Relaxed structures from a DFT study of the aqueous cleavage of the Ge-Ge bond of GeH(GeH3)F-GeH3 (a cluster model of germanium) by HF2⁻; 3 further explicit waters

They can include metastable forms and fragments. Learned potentials proposed many of the starting structures.

The reactants' complex (3 F, 3 Ge, 14 H and 3 O atoms, charge -1, singlet), relaxed in B3LYP-D4 in a continuum of water:
23
pbc="F F F"
F -0.722 3.02 -2.516
Ge -0.132 1.953 -1.106
Ge -1.595 0.022 -1.408
Ge 2.235 1.744 -1.651
F -2.056 -2.334 2.61
F -0.633 -3.406 1.179
O 0.693 0.579 1.014
O -1.361 0.294 2.905
O 1.214 -1.892 0.074
H -0.484 2.902 0.055
H -2.08 -0.542 -0.062
H -2.817 0.451 -2.248
H -0.838 -1.084 -2.17
H 2.581 0.263 -1.894
H 2.555 2.546 -2.93
H 3.107 2.274 -0.496
H 0.514 -2.478 0.463
H -1.365 -2.859 1.912
H 1.508 0.951 1.385
H -1.623 -0.646 2.806
H 0.936 -0.333 0.696
H 0.999 -1.838 -0.87
H -0.637 0.413 2.252

The products' complex (3 F, 3 Ge, 14 H and 3 O atoms, charge -1, singlet), relaxed in B3LYP-D4 in a continuum of water:
23
pbc="F F F"
F -1.465 -2.284 0.664
Ge -1.528 -0.527 1.504
Ge 0.854 -0.503 2.012
Ge 1.7 1.194 -1.675
F -2.032 0.13 -0.115
F -1.732 1.291 2.178
O -1.264 -0.838 -2.643
O 0.225 -2.838 -1.314
O -0.437 3.412 1.17
H -2.755 -0.963 2.315
H 1.574 -1.672 1.32
H 1.457 0.836 1.562
H 1.003 -0.638 3.54
H 1.812 1.315 -3.206
H 1.86 -0.277 -1.261
H 2.808 2.034 -1.014
H 0.327 1.716 -1.224
H -1.577 -0.429 -1.814
H -0.691 -1.567 -2.32
H 1.067 -2.418 -1.082
H -0.358 -2.667 -0.536
H 0.058 3.072 0.41
H -0.903 2.621 1.528

An intermediate (3 F, 3 Ge, 14 H and 3 O atoms, charge -1, singlet), relaxed in B3LYP-D4 in a continuum of water:
23
pbc="F F F"
F -0.907 -2.549 -0.424
Ge -0.253 -1.46 1.043
Ge -2.089 0.138 0.996
Ge 1.964 -1.108 0.087
F 0.448 -0.253 2.81
F 1.319 1.83 2.303
O 0.897 2.934 -0.227
O -0.401 -1.224 -2.691
O -0.616 1.452 -2.064
H -0.366 -2.597 2.075
H -2.912 -0.015 -0.3
H -1.577 1.584 1.097
H -3.02 -0.131 2.198
H 3.03 -1.129 1.201
H 2.055 0.235 -0.656
H 2.27 -2.243 -0.913
H 0.924 0.889 2.534
H 0.385 2.326 -0.804
H 0.998 2.47 0.626
H -0.596 -1.763 -1.889
H 0.519 -1.435 -2.911
H -0.521 0.487 -2.257
H -1.551 1.562 -1.835

An intermediate (3 F, 3 Ge, 14 H and 3 O atoms, charge -1, singlet), relaxed in B3LYP-D4 in a continuum of water:
23
pbc="F F F"
F 2.654 1.114 2.012
Ge 0.978 0.636 1.483
Ge -0.111 2.697 0.787
Ge 1.873 0.702 -2.28
F 0.438 0.177 3.143
F -0.886 -3.032 -1.515
O -1.222 -2.952 1.214
O -1.44 -0.263 0.915
O -1.122 -0.67 -1.751
H 1.244 -0.682 0.755
H -0.671 2.501 -0.626
H -1.243 2.971 1.792
H 0.932 3.824 0.821
H 2.34 1.917 -3.213
H 3.258 -0.094 -2.396
H 2.272 1.441 -0.913
H -0.975 -1.989 -1.65
H -2.017 -3.441 1.475
H -1.119 -3.126 0.253
H -2.201 0.135 1.365
H -1.45 -1.229 1.145
H -1.298 -0.375 -0.821
H -0.233 -0.262 -1.992
